Relaxed structures from a DFT study of Pb on W's site in free-standing monolayer 2H-WS2

They can include metastable forms and reference structures, such as a clean host or a free molecule. Learned potentials proposed many of the starting structures, and made any amorphous part.

A slab (PbS72W35), relaxed in r2SCAN+rVV10:
108
Lattice="19.0199 0 0 -9.5099 16.4717 0 0 0 19" pbc="T T F"
Pb 9.471 16.44 7.098
S 0.003 2.209 8.392
S -7.593 15.37 8.409
S 3.247 1.871 8.586
S 6.389 1.84 8.708
S 15.849 1.781 8.72
S 4.789 4.612 8.707
S 7.944 4.586 8.746
S 14.252 4.578 8.731
S -1.624 4.681 8.67
S 1.628 4.682 8.654
S -3.178 7.348 8.736
S 0.003 7.369 8.715
S 3.182 7.354 8.732
S -4.736 10.046 8.738
S -1.576 10.072 8.745
S 11.089 10.056 8.735
S -6.267 12.725 8.676
S -3.127 12.79 8.719
S 9.469 12.845 8.732
S 7.649 15.395 8.659
S -4.641 15.539 8.66
S -1.549 15.55 8.734
S 9.525 1.833 8.754
S 12.674 1.83 8.753
S 11.096 4.577 8.757
S 6.35 7.332 8.754
S 9.512 7.322 8.758
S 12.677 7.32 8.753
S 1.582 10.074 8.755
S 4.737 10.052 8.762
S 7.923 10.063 8.755
S 6.265 12.742 8.761
S 0.005 12.805 8.756
S 3.138 12.793 8.763
S 1.565 15.548 8.762
S 4.659 15.526 8.76
W 3.221 0.032 10.117
W 1.634 2.77 10.11
W -1.548 2.818 10.181
W 4.766 2.752 10.231
W 0.002 5.521 10.236
W -7.834 13.72 10.195
W -4.727 13.711 10.243
W 6.37 0.002 10.271
W 9.506 0.002 10.321
W 12.641 0 10.326
W 11.1 2.748 10.321
W 14.284 2.744 10.289
W 7.935 2.753 10.303
W -3.185 5.514 10.283
W 3.187 5.514 10.267
W 6.351 5.495 10.303
W 9.516 5.494 10.32
W 12.684 5.49 10.313
W -4.752 8.237 10.312
W -1.583 8.244 10.302
W 1.586 8.24 10.304
W 4.753 8.23 10.32
W 7.93 8.239 10.321
W 11.096 8.24 10.314
W 6.32 10.946 10.327
W -3.161 10.978 10.304
W -0.003 10.979 10.321
W 3.155 10.969 10.332
W 9.517 10.999 10.294
W 12.693 10.955 10.288
W -1.58 13.725 10.307
W 1.568 13.72 10.332
W 4.707 13.698 10.328
W 7.833 13.689 10.315
W 6.263 16.421 10.306
S -0.012 1.688 11.428
S -8.035 15.602 11.458
S 3.128 1.807 11.725
S 6.319 1.833 11.833
S 15.926 1.814 11.802
S 1.583 4.531 11.763
S -1.568 4.581 11.799
S 4.746 4.557 11.832
S 0.003 7.304 11.85
S -6.32 12.817 11.809
S 9.532 12.886 11.809
S 7.781 15.47 11.845
S -4.79 15.577 11.77
S 9.507 1.838 11.881
S 12.703 1.844 11.875
S 7.924 4.575 11.875
S 11.102 4.579 11.883
S 14.284 4.568 11.861
S -3.164 7.321 11.868
S 3.163 7.303 11.868
S 6.344 7.313 11.88
S 9.516 7.325 11.883
S 12.683 7.322 11.877
S 4.74 10.042 11.896
S -4.75 10.068 11.87
S -1.589 10.062 11.878
S 1.572 10.051 11.887
S 7.947 10.078 11.877
S 11.096 10.085 11.864
S -3.179 12.82 11.853
S -0.018 12.807 11.888
S 3.14 12.794 11.902
S 6.292 12.763 11.888
S 4.697 15.543 11.884
S -1.601 15.56 11.87
S 1.56 15.556 11.896

A slab (PbS72W35), relaxed in HSE06:
108
Lattice="18.9535 0 0 -9.4768 16.4142 0 0 0 19" pbc="T T F"
Pb 9.437 16.384 7.098
S 0.007 2.208 8.393
S -7.558 15.315 8.402
S 3.249 1.872 8.587
S 6.371 1.835 8.718
S 15.791 1.772 8.731
S 4.776 4.599 8.716
S 14.201 4.561 8.74
S -1.617 4.663 8.675
S 1.625 4.666 8.659
S -3.167 7.321 8.742
S 0.003 7.342 8.722
S 3.171 7.328 8.74
S -4.72 10.01 8.743
S 11.05 10.019 8.741
S -6.245 12.681 8.678
S -3.116 12.746 8.724
S 9.432 12.797 8.737
S 7.606 15.333 8.657
S -4.623 15.487 8.662
S -1.543 15.496 8.742
S 9.493 1.826 8.765
S 12.629 1.822 8.764
S 7.918 4.57 8.757
S 11.058 4.559 8.768
S 6.328 7.306 8.764
S 9.478 7.295 8.767
S 12.633 7.293 8.761
S -1.57 10.036 8.751
S 1.576 10.038 8.763
S 4.719 10.015 8.771
S 7.894 10.026 8.763
S 3.122 12.745 8.772
S 6.237 12.694 8.768
S 0.005 12.76 8.764
S 1.557 15.493 8.772
S 4.637 15.468 8.769
W 3.211 0.04 10.11
W 1.637 2.757 10.105
W 4.753 2.744 10.235
W -1.538 2.81 10.185
W 0.002 5.499 10.238
W -7.805 13.675 10.193
W -4.712 13.665 10.242
W 6.347 0.002 10.273
W 9.472 0.001 10.327
W 7.909 2.743 10.309
W 11.062 2.738 10.327
W 14.234 2.735 10.295
W 3.176 5.494 10.27
W 6.331 5.476 10.309
W 9.484 5.475 10.326
W 12.64 5.47 10.318
W 15.78 5.493 10.285
W -4.736 8.208 10.313
W -1.577 8.214 10.304
W 1.58 8.21 10.308
W 4.736 8.2 10.325
W 7.903 8.21 10.326
W 11.057 8.211 10.318
W -3.151 10.94 10.305
W -0.005 10.94 10.325
W 3.142 10.929 10.336
W 6.296 10.906 10.331
W 12.647 10.917 10.287
W 9.484 10.959 10.295
W 4.687 13.647 10.332
W 7.8 13.637 10.314
W -1.575 13.677 10.309
W 1.56 13.67 10.337
W 3.119 16.412 10.332
W 6.236 16.358 10.308
S -0.013 1.678 11.416
S -8.017 15.55 11.436
S 3.119 1.801 11.719
S 6.298 1.826 11.832
S 15.873 1.805 11.8
S 1.579 4.509 11.759
S 4.73 4.541 11.831
S -1.562 4.566 11.797
S 0.002 7.276 11.847
S -6.299 12.774 11.802
S -3.173 12.776 11.849
S 9.499 12.844 11.802
S 7.746 15.41 11.843
S -4.78 15.526 11.762
S 9.474 1.831 11.882
S 12.659 1.837 11.876
S 7.898 4.559 11.877
S 11.065 4.563 11.884
S 14.235 4.552 11.861
S -3.153 7.295 11.865
S 3.151 7.275 11.868
S 6.322 7.288 11.881
S 9.484 7.3 11.884
S 12.64 7.297 11.876
S -4.734 10.034 11.865
S -1.586 10.026 11.875
S 1.564 10.014 11.887
S 4.722 10.006 11.896
S 7.92 10.043 11.876
S 11.058 10.051 11.861
S 3.126 12.747 11.902
S 6.268 12.717 11.886
S -0.021 12.761 11.887
S -1.599 15.504 11.87
S 1.552 15.5 11.897
S 4.678 15.484 11.885

A slab (PbS72W35, charge +2, net moment 2 μB), relaxed in rev-vdW-DF2:
108
Lattice="19.0394 0 0 -9.5197 16.4886 0 0 0 19" pbc="T T F"
S 3.169 1.834 7.941
S 6.361 1.838 7.915
S 9.519 1.837 7.912
S 12.684 1.839 7.918
S -0.005 2.111 7.89
S 4.773 4.586 7.917
S 7.937 4.583 7.916
S 11.103 4.582 7.917
S 14.268 4.582 7.918
S -1.61 4.696 7.892
S 1.609 4.684 7.898
S 6.352 7.325 7.912
S 9.519 7.323 7.917
S 12.687 7.326 7.912
S -3.184 7.353 7.914
S 0 7.369 7.914
S 3.183 7.352 7.913
S -4.745 10.058 7.913
S -1.581 10.081 7.91
S 1.581 10.079 7.91
S 4.745 10.057 7.914
S 7.934 10.063 7.918
S 11.107 10.061 7.917
S -6.27 12.753 7.901
S -3.139 12.804 7.914
S -0.001 12.816 7.91
S 3.138 12.803 7.915
S 6.269 12.754 7.901
S 9.516 12.826 7.942
S -7.705 15.444 7.899
S 7.685 15.438 7.891
S -4.657 15.541 7.9
S 4.646 15.533 7.894
S -1.562 15.567 7.913
S 1.56 15.568 7.915
S 15.89 1.818 7.951
W 9.518 0.008 9.495
Pb 19.034 -0.001 9.502
W 11.099 2.749 9.495
W 14.274 2.75 9.496
W 4.776 2.754 9.495
W 7.941 2.751 9.494
W -1.616 2.929 9.498
W 1.635 2.905 9.497
W -3.192 5.532 9.495
W 3.192 5.533 9.495
W 6.352 5.502 9.494
W 9.52 5.496 9.494
W 12.688 5.502 9.495
W -0.001 5.552 9.496
W 4.767 8.24 9.495
W 7.931 8.236 9.495
W 11.107 8.235 9.495
W 14.271 8.241 9.495
W -1.591 8.266 9.495
W 1.591 8.263 9.495
W -6.324 10.957 9.496
W -3.159 10.979 9.495
W 0 10.991 9.495
W 3.159 10.978 9.496
W 6.323 10.958 9.497
W 9.521 10.974 9.497
W -7.823 13.63 9.499
W 7.824 13.621 9.5
W -4.71 13.712 9.496
W -1.568 13.733 9.495
W 1.565 13.732 9.496
W 4.709 13.713 9.498
W -6.193 16.446 9.498
W 6.174 16.422 9.499
W -3.13 16.486 9.495
W 3.131 16.486 9.496
S 15.889 1.819 11.045
S 3.171 1.836 11.052
S 6.362 1.838 11.075
S 9.519 1.838 11.078
S 12.683 1.84 11.074
S -0.005 2.115 11.107
S 4.773 4.586 11.073
S 7.937 4.583 11.073
S 11.102 4.582 11.072
S 14.267 4.583 11.073
S -1.61 4.699 11.1
S 1.61 4.685 11.094
S 6.352 7.324 11.078
S 9.519 7.322 11.073
S 12.687 7.325 11.078
S -3.184 7.353 11.076
S 0 7.37 11.076
S 3.183 7.352 11.077
S -4.744 10.057 11.078
S -1.581 10.08 11.08
S 1.581 10.079 11.08
S 4.744 10.056 11.078
S 7.933 10.061 11.075
S 11.108 10.06 11.076
S -6.268 12.752 11.093
S -3.138 12.803 11.077
S -0.002 12.816 11.08
S 3.136 12.802 11.077
S 6.267 12.752 11.095
S 9.516 12.824 11.055
S -7.702 15.443 11.1
S 7.683 15.437 11.11
S -4.655 15.541 11.093
S 4.644 15.533 11.101
S -1.562 15.567 11.077
S 1.558 15.568 11.077

A slab (PbS72W35, charge +1, net moment 3 μB), relaxed in rev-vdW-DF2:
108
Lattice="19.0394 0 0 -9.5197 16.4886 0 0 0 19" pbc="T T F"
S 3.169 1.829 7.948
S 6.358 1.837 7.922
S 9.52 1.837 7.919
S 12.682 1.838 7.923
S 15.871 1.829 7.949
S -0.001 2.101 7.89
S 4.771 4.587 7.921
S 7.937 4.582 7.922
S 11.103 4.582 7.922
S 14.269 4.587 7.922
S -1.609 4.683 7.903
S 1.609 4.682 7.903
S 6.351 7.326 7.918
S 9.52 7.324 7.922
S 12.689 7.326 7.919
S -3.181 7.352 7.918
S 0.001 7.367 7.919
S 3.182 7.351 7.917
S -4.743 10.058 7.918
S -1.58 10.08 7.916
S 1.581 10.08 7.916
S 4.744 10.058 7.918
S 7.933 10.064 7.922
S 11.107 10.064 7.922
S -6.269 12.754 7.904
S -3.139 12.804 7.919
S 0.001 12.817 7.916
S 3.14 12.805 7.92
S 6.27 12.755 7.904
S 9.52 12.829 7.949
S -7.698 15.437 7.889
S 7.699 15.439 7.89
S -4.659 15.54 7.904
S 4.66 15.54 7.904
S -1.562 15.567 7.918
S 1.563 15.567 7.919
W 9.52 0.005 9.5
W 4.774 2.756 9.499
W 7.94 2.75 9.499
W 11.1 2.75 9.5
W 14.266 2.756 9.501
W -1.625 2.901 9.501
W 1.625 2.9 9.5
W -3.19 5.535 9.5
W 3.19 5.534 9.499
W 6.352 5.501 9.498
W 9.52 5.496 9.499
W 12.688 5.501 9.499
W 0.001 5.552 9.5
W 4.765 8.241 9.499
W 7.932 8.237 9.499
W 11.108 8.237 9.499
W 14.275 8.242 9.499
W -1.59 8.263 9.499
W 1.591 8.263 9.499
W -6.321 10.959 9.5
W -3.158 10.98 9.499
W 0 10.992 9.499
W 3.159 10.98 9.5
W 6.322 10.959 9.5
W 9.52 10.977 9.5
W -7.82 13.631 9.501
W 7.821 13.631 9.501
W -4.711 13.712 9.5
W -1.568 13.734 9.5
W 1.569 13.734 9.5
W 4.712 13.712 9.501
W -6.194 16.446 9.501
W 6.195 16.445 9.501
Pb -9.517 16.487 9.497
W -3.131 16.484 9.5
W 3.132 16.484 9.501
S 3.17 1.83 11.052
S 6.359 1.838 11.077
S 9.52 1.837 11.08
S 12.681 1.838 11.078
S 15.87 1.83 11.052
S 0 2.099 11.109
S 4.772 4.587 11.077
S 7.937 4.582 11.076
S 11.102 4.583 11.076
S 14.269 4.587 11.078
S -1.609 4.684 11.097
S 1.61 4.682 11.096
S 6.352 7.325 11.079
S 9.52 7.324 11.076
S 12.689 7.326 11.08
S -3.181 7.352 11.081
S 0.001 7.368 11.08
S 3.182 7.351 11.08
S -4.743 10.057 11.081
S -1.58 10.079 11.083
S 1.581 10.079 11.083
S 4.744 10.057 11.081
S 7.933 10.063 11.077
S 11.107 10.063 11.077
S -6.268 12.753 11.097
S -3.138 12.804 11.08
S 0 12.817 11.083
S 3.139 12.804 11.081
S 6.27 12.754 11.097
S 9.52 12.828 11.053
S -7.699 15.438 11.111
S 7.702 15.44 11.11
S -4.659 15.54 11.097
S 4.66 15.54 11.098
S -1.562 15.567 11.081
S 1.562 15.567 11.082

A slab (PbS72W35, net moment 2 μB), relaxed in rev-vdW-DF2:
108
Lattice="19.0394 0 0 -9.5197 16.4886 0 0 0 19" pbc="T T F"
S 6.365 1.837 7.925
S 9.523 1.837 7.921
S 12.684 1.833 7.924
S 0.024 2.1 7.904
S 4.773 4.593 7.925
S 7.94 4.584 7.922
S 11.107 4.582 7.923
S 14.275 4.582 7.925
S -1.604 4.684 7.903
S 1.617 4.698 7.905
S 6.352 7.329 7.921
S 9.522 7.328 7.923
S 12.69 7.327 7.92
S -3.18 7.352 7.917
S -0.001 7.37 7.918
S 3.18 7.36 7.914
S -4.742 10.058 7.917
S -1.583 10.078 7.914
S 1.573 10.078 7.914
S 4.733 10.053 7.916
S 7.93 10.068 7.924
S 11.106 10.071 7.925
S 6.246 12.738 7.904
S -6.264 12.758 7.903
S -3.137 12.802 7.918
S -0.005 12.812 7.914
S 3.125 12.796 7.916
S 7.65 15.411 7.888
S -7.685 15.459 7.903
S -4.641 15.539 7.905
S 4.633 15.528 7.904
S -1.555 15.562 7.914
S 1.553 15.561 7.916
S 3.182 1.837 7.952
S 15.881 1.819 7.956
S 9.516 12.845 7.955
W 9.519 0 9.499
W 14.275 2.747 9.499
W 4.776 2.757 9.499
W 7.944 2.754 9.499
W 11.104 2.751 9.499
W -1.609 2.904 9.5
W 1.633 2.912 9.499
W -3.186 5.537 9.499
W 6.357 5.503 9.498
W 9.523 5.498 9.498
W 12.691 5.5 9.499
W 0.003 5.559 9.499
W 3.194 5.553 9.499
W 4.76 8.244 9.499
W 7.934 8.241 9.499
W 11.108 8.241 9.499
W 14.277 8.243 9.498
W -1.591 8.264 9.499
W 1.589 8.266 9.499
W 6.307 10.948 9.499
W -6.317 10.961 9.499
W -3.158 10.978 9.499
W -0.005 10.989 9.499
W 3.149 10.974 9.499
W 9.517 10.99 9.499
W -7.809 13.644 9.499
W 7.789 13.623 9.5
W -4.703 13.712 9.499
W -1.567 13.732 9.499
W 1.559 13.728 9.499
W 4.689 13.7 9.5
W -6.18 16.446 9.499
W 6.171 16.422 9.5
W -3.113 16.478 9.499
W 3.114 16.476 9.5
Pb 9.489 16.468 9.498
S 3.183 1.837 11.046
S 15.881 1.82 11.044
S 9.517 12.844 11.045
S 6.365 1.837 11.073
S 9.523 1.837 11.077
S 12.684 1.834 11.074
S 0.024 2.1 11.094
S 4.773 4.594 11.073
S 7.941 4.585 11.075
S 11.106 4.583 11.074
S 14.274 4.583 11.073
S -1.604 4.684 11.095
S 1.617 4.698 11.094
S 6.353 7.328 11.076
S 9.522 7.327 11.074
S 12.69 7.327 11.077
S -3.18 7.352 11.08
S -0.001 7.37 11.08
S 3.18 7.36 11.083
S -4.742 10.058 11.08
S -1.583 10.078 11.083
S 1.573 10.078 11.083
S 4.733 10.053 11.083
S 7.931 10.068 11.074
S 11.106 10.071 11.073
S 6.246 12.738 11.096
S -6.264 12.757 11.095
S -3.137 12.802 11.08
S -0.005 12.811 11.083
S 3.124 12.796 11.083
S 7.651 15.412 11.112
S -7.685 15.459 11.095
S -4.641 15.539 11.094
S 4.633 15.528 11.096
S -1.555 15.562 11.084
S 1.553 15.561 11.083

A slab (PbS72W35, charge -1, net moment 1 μB), relaxed in rev-vdW-DF2:
108
Lattice="19.0394 0 0 -9.5197 16.4886 0 0 0 19" pbc="T T F"
S 6.355 1.831 7.924
S 9.52 1.834 7.921
S 12.686 1.832 7.925
S -0.012 2.126 7.897
S 4.764 4.584 7.926
S 7.934 4.58 7.923
S 11.105 4.58 7.923
S 14.275 4.584 7.926
S -1.61 4.709 7.9
S 1.606 4.692 7.904
S 6.349 7.325 7.921
S 9.519 7.324 7.922
S 12.69 7.325 7.921
S -3.18 7.363 7.914
S 0.001 7.378 7.916
S 3.18 7.357 7.915
S -4.737 10.059 7.913
S -1.578 10.083 7.913
S 1.58 10.081 7.913
S 4.74 10.058 7.914
S 7.929 10.065 7.925
S 11.113 10.064 7.924
S -6.267 12.751 7.908
S -3.135 12.801 7.915
S 0 12.813 7.912
S 3.135 12.799 7.916
S 6.271 12.757 7.909
S 9.518 12.816 7.945
S -7.686 15.437 7.901
S 7.679 15.448 7.899
S -4.646 15.533 7.904
S 4.637 15.529 7.9
S -1.558 15.559 7.914
S 1.554 15.559 7.914
S 3.16 1.828 7.955
S 15.888 1.822 7.963
W 4.764 2.747 9.498
W 7.937 2.749 9.497
W 11.103 2.748 9.497
W 14.278 2.747 9.498
W -1.611 2.935 9.499
W 1.622 2.911 9.5
W 3.186 5.547 9.498
W 6.35 5.498 9.498
W 9.52 5.495 9.497
W 12.69 5.498 9.497
W -3.189 5.554 9.498
W -0.002 5.57 9.498
W -4.759 8.248 9.497
W 4.759 8.246 9.497
W 7.932 8.236 9.497
W 11.106 8.237 9.497
W -1.59 8.271 9.497
W 1.591 8.269 9.497
W -6.307 10.953 9.498
W -3.154 10.978 9.497
W 0.001 10.992 9.497
W 3.156 10.977 9.497
W 6.309 10.957 9.498
W 9.521 10.98 9.498
W -7.833 13.629 9.499
W 7.839 13.628 9.499
W -4.699 13.706 9.498
W -1.565 13.728 9.497
W 1.564 13.728 9.497
W 4.698 13.707 9.498
W -6.191 16.429 9.499
W 6.178 16.412 9.499
Pb -9.512 16.474 9.5
W -3.118 16.473 9.498
W -0.001 16.485 9.497
W 3.115 16.472 9.498
S 3.161 1.829 11.043
S 15.887 1.822 11.035
S 6.356 1.831 11.072
S 9.52 1.834 11.073
S 12.685 1.832 11.071
S -0.012 2.127 11.103
S 4.765 4.585 11.07
S 7.935 4.58 11.072
S 11.105 4.58 11.072
S 14.275 4.585 11.07
S -1.61 4.71 11.098
S 1.606 4.694 11.093
S 6.349 7.325 11.074
S 9.52 7.324 11.072
S 12.69 7.325 11.073
S -3.18 7.363 11.081
S 0.001 7.379 11.079
S 3.18 7.358 11.08
S -4.737 10.058 11.082
S -1.578 10.083 11.081
S 1.579 10.081 11.081
S 4.739 10.058 11.081
S 7.928 10.064 11.07
S 11.113 10.063 11.071
S -6.266 12.75 11.088
S -3.134 12.8 11.079
S 0 12.812 11.082
S 3.134 12.799 11.079
S 6.27 12.756 11.088
S 9.518 12.815 11.052
S -7.685 15.436 11.099
S 7.678 15.447 11.1
S -4.645 15.533 11.093
S 4.635 15.528 11.097
S -1.557 15.559 11.081
S 1.554 15.559 11.08

A slab (PbS72W35, charge -2), relaxed in rev-vdW-DF2:
108
Lattice="19.0394 0 0 -9.5197 16.4886 0 0 0 19" pbc="T T F"
S 6.355 1.831 7.927
S 9.52 1.833 7.924
S 12.684 1.83 7.927
S 0.001 2.115 7.899
S 4.763 4.588 7.927
S 7.934 4.58 7.925
S 11.106 4.58 7.925
S 14.277 4.587 7.927
S -1.607 4.691 7.906
S 1.607 4.691 7.906
S 6.347 7.327 7.924
S 9.52 7.327 7.925
S 12.692 7.327 7.924
S -3.176 7.358 7.915
S 0 7.373 7.917
S 3.176 7.358 7.915
S -4.735 10.058 7.915
S -1.577 10.081 7.914
S 1.577 10.081 7.914
S 4.734 10.058 7.915
S 7.928 10.07 7.927
S 11.111 10.07 7.927
S -6.26 12.751 7.906
S -3.133 12.801 7.917
S 0 12.813 7.914
S 3.133 12.801 7.917
S 6.259 12.75 7.906
S -7.689 15.432 7.899
S 7.688 15.43 7.899
S -4.653 15.534 7.906
S 4.653 15.534 7.906
S -1.558 15.559 7.915
S 1.558 15.559 7.915
S 3.168 1.828 7.955
S 15.872 1.828 7.955
S 9.519 12.832 7.956
Pb -0.001 0.001 9.5
W 4.763 2.75 9.499
W 7.937 2.749 9.498
W 11.102 2.748 9.498
W 14.276 2.749 9.499
W -1.624 2.905 9.5
W 1.624 2.906 9.5
W 6.349 5.499 9.498
W 9.52 5.496 9.498
W 12.691 5.499 9.498
W -3.183 5.551 9.499
W 0 5.566 9.499
W 3.183 5.551 9.499
W -4.755 8.246 9.498
W 4.755 8.246 9.498
W 7.932 8.241 9.498
W 11.108 8.241 9.498
W -1.589 8.269 9.499
W 1.588 8.269 9.499
W -6.303 10.956 9.499
W -3.152 10.977 9.498
W 0 10.992 9.498
W 3.152 10.977 9.498
W 6.302 10.955 9.499
W 9.519 10.989 9.499
W -7.814 13.63 9.5
W 7.813 13.63 9.5
W -4.699 13.705 9.499
W -1.564 13.729 9.499
W 1.563 13.729 9.498
W 4.698 13.705 9.499
W -6.191 16.442 9.5
W 6.191 16.442 9.5
W -3.12 16.469 9.499
W 0 16.483 9.498
W 3.12 16.468 9.499
S 3.169 1.829 11.045
S 15.871 1.828 11.045
S 9.519 12.831 11.044
S 6.356 1.831 11.071
S 9.52 1.833 11.073
S 12.684 1.831 11.071
S 0.001 2.114 11.101
S 4.764 4.588 11.071
S 7.934 4.581 11.072
S 11.105 4.581 11.072
S 14.276 4.588 11.071
S -1.607 4.691 11.093
S 1.607 4.692 11.093
S 6.348 7.327 11.073
S 9.52 7.327 11.072
S 12.692 7.327 11.073
S -3.176 7.359 11.082
S 0 7.374 11.08
S 3.176 7.359 11.082
S -4.734 10.058 11.082
S -1.577 10.081 11.083
S 1.577 10.081 11.083
S 4.734 10.057 11.082
S 7.928 10.069 11.071
S 11.111 10.069 11.07
S 6.258 12.749 11.093
S -6.259 12.75 11.093
S -3.133 12.801 11.08
S 0 12.813 11.082
S 3.132 12.8 11.08
S -7.689 15.432 11.101
S 7.688 15.43 11.101
S -4.652 15.534 11.093
S 4.652 15.534 11.093
S -1.558 15.559 11.082
S 1.558 15.559 11.082
